Relaxed crystal structures

YMn2Si2C (P4/mmm), relaxed in r2SCAN:
{"group": "P4/mmm", "cell": {"a": 3.959, "c": 5.267}, "sites": [["Y", "1a", 0, 0, 0], ["Mn", "2e", 0, 0.5, 0.5], ["Si", "2h", 0.5, 0.5, 0.2213], ["C", "1b", 0, 0, 0.5]]}

Mn3GaC (Pm-3m), relaxed in PBEsol:
{"group": "Pm-3m", "cell": {"a": 3.761}, "sites": [["Ga", "1a", 0, 0, 0], ["Mn", "3c", 0, 0.5, 0.5], ["C", "1b", 0.5, 0.5, 0.5]]}

Mn3GeC (Pm-3m), no spin, relaxed in r2SCAN:
{"group": "Pm-3m", "cell": {"a": 3.745}, "sites": [["Ge", "1a", 0, 0, 0], ["Mn", "3c", 0, 0.5, 0.5], ["C", "1b", 0.5, 0.5, 0.5]]}

Mn3GeC (Cmcm), relaxed in r2SCAN:
{"group": "Cmcm", "cell": {"a": 2.95, "b": 10.315, "c": 7.769}, "sites": [["Mn", "4c", 0, 0.0405, 0.25], ["Mn", "8f", 0, 0.3725, 0.0372], ["Ge", "4c", 0, 0.7494, 0.25], ["C", "4a", 0, 0, 0]]}

MoMn2GeC (Cmcm), relaxed in r2SCAN:
{"group": "Cmcm", "cell": {"a": 3.227, "b": 9.813, "c": 7.95}, "sites": [["Mo", "4c", 0, 0.0564, 0.25], ["Mn", "8f", 0, 0.3693, 0.0443], ["Ge", "4c", 0, 0.7572, 0.25], ["C", "4a", 0, 0, 0]]}

CrMn2GeC (Cmcm), relaxed in r2SCAN:
{"group": "Cmcm", "cell": {"a": 2.978, "b": 10.444, "c": 7.725}, "sites": [["Cr", "4c", 0, 0.0506, 0.25], ["Mn", "8f", 0, 0.3753, 0.0435], ["Ge", "4c", 0, 0.7498, 0.25], ["C", "4a", 0, 0, 0]]}

VMn2GeC (Cmcm), relaxed in r2SCAN:
{"group": "Cmcm", "cell": {"a": 2.972, "b": 9.971, "c": 7.947}, "sites": [["V", "4c", 0, 0.0392, 0.25], ["Mn", "8f", 0, 0.3691, 0.0387], ["Ge", "4c", 0, 0.7498, 0.25], ["C", "4a", 0, 0, 0]]}

TiMn2GeC (Cmcm), relaxed in r2SCAN:
{"group": "Cmcm", "cell": {"a": 3.037, "b": 10.024, "c": 8.175}, "sites": [["Ti", "4c", 0, 0.0418, 0.25], ["Mn", "8f", 0, 0.37, 0.0393], ["Ge", "4c", 0, 0.7567, 0.25], ["C", "4a", 0, 0, 0]]}

VCrMn4Ge2C2 (Amm2), relaxed in r2SCAN:
{"group": "Amm2", "cell": {"a": 7.887, "b": 2.983, "c": 10.06}, "sites": [["V", "2a", 0, 0, 0.041], ["Cr", "2b", 0.5, 0, 0.9556], ["Mn", "4c", 0.2103, 0, 0.3752], ["Mn", "4c", 0.2868, 0, 0.6354], ["Ge", "2a", 0, 0, 0.7533], ["Ge", "2b", 0.5, 0, 0.254], ["C", "4c", 0.2557, 0, 0.0054]]}

Cr2Mn4GeSiC2 (Amm2), relaxed in r2SCAN:
{"group": "Amm2", "cell": {"a": 7.694, "b": 2.947, "c": 10.283}, "sites": [["Cr", "2a", 0, 0, 0.047], ["Cr", "2b", 0.5, 0, 0.9456], ["Mn", "4c", 0.2131, 0, 0.3717], ["Mn", "4c", 0.2971, 0, 0.6263], ["Ge", "2a", 0, 0, 0.7492], ["Si", "2b", 0.5, 0, 0.2492], ["C", "4c", 0.2514, 0, -0.0015]]}

Cr2Mn4GeSiC2 (Amm2), relaxed in r2SCAN:
{"group": "Amm2", "cell": {"a": 7.745, "b": 2.891, "c": 10.356}, "sites": [["Mn", "2a", 0, 0, 0.041], ["Mn", "2b", 0.5, 0, 0.9561], ["Mn", "4c", 0.213, 0, 0.3754], ["Cr", "4c", 0.2888, 0, 0.6332], ["Ge", "2a", 0, 0, 0.7489], ["Si", "2b", 0.5, 0, 0.2543], ["C", "4c", 0.2571, 0, 0.0074]]}

Cr2Mn4GeSiC2 (I-42m), relaxed in r2SCAN:
{"group": "I-42m", "cell": {"a": 5.273, "c": 8.285}, "sites": [["Ge", "2a", 0, 0, 0], ["Si", "2b", 0, 0, 0.5], ["Cr", "4c", 0, 0.5, 0], ["C", "4d", 0, 0.5, 0.25], ["Mn", "8i", 0.1769, 0.1769, 0.2539]]}
